Relaxed structures: Sc3Ru3BP2

In Sc3Ru3BP2, every Sc atom was replaced by Ti or Hf. Each began in the structure of Sc3Ru3BP2, and the atoms and the lattice relaxed within its symmetry.

Sc3Ru3BP2 (P-62m), relaxed in r2SCAN:
{"group": "P-62m", "cell": {"a": 6.576, "c": 3.386}, "sites": [["B", "1a", 0, 0, 0], ["P", "2d", "1/3", "2/3", 0.5], ["Ru", "3g", 0, 0.2387, 0.5], ["Sc", "3f", 0, 0.6068, 0]]}

Sc3Ru3BP2 (P-62m), relaxed in PBEsol:
{"group": "P-62m", "cell": {"a": 6.528, "c": 3.35}, "sites": [["B", "1a", 0, 0, 0], ["P", "2d", "1/3", "2/3", 0.5], ["Ru", "3g", 0, 0.2389, 0.5], ["Sc", "3f", 0, 0.605, 0]]}

Ti3Ru3BP2 (P-62m), unstable to distortion according to a learned potential, relaxed in PBEsol:
{"group": "P-62m", "cell": {"a": 6.258, "c": 3.361}, "sites": [["B", "1a", 0, 0, 0], ["P", "2d", "1/3", "2/3", 0.5], ["Ru", "3g", 0, 0.2412, 0.5], ["Ti", "3f", 0, 0.5993, 0]]}

Hf3Ru3BP2 (P-62m), relaxed in PBEsol:
{"group": "P-62m", "cell": {"a": 6.412, "c": 3.548}, "sites": [["B", "1a", 0, 0, 0], ["Hf", "3f", 0, 0.6005, 0], ["P", "2d", "1/3", "2/3", 0.5], ["Ru", "3g", 0, 0.2375, 0.5]]}

Ti3Ru3BP2 (P-62m), held on the lattice of Sc3Ru3BP2, relaxed in r2SCAN:
{"group": "P-62m", "cell": {"a": 6.576, "c": 3.386}, "sites": [["B", "1a", 0, 0, 0], ["P", "2d", "1/3", "2/3", 0.5], ["Ru", "3g", 0, 0.2384, 0.5], ["Ti", "3f", 0, 0.6037, 0]]}

Ti3Ru3BP2 (P-62m), held on the lattice of Sc3Ru3BP2, relaxed in PBEsol:
{"group": "P-62m", "cell": {"a": 6.528, "c": 3.35}, "sites": [["B", "1a", 0, 0, 0], ["P", "2d", "1/3", "2/3", 0.5], ["Ru", "3g", 0, 0.2391, 0.5], ["Ti", "3f", 0, 0.6023, 0]]}
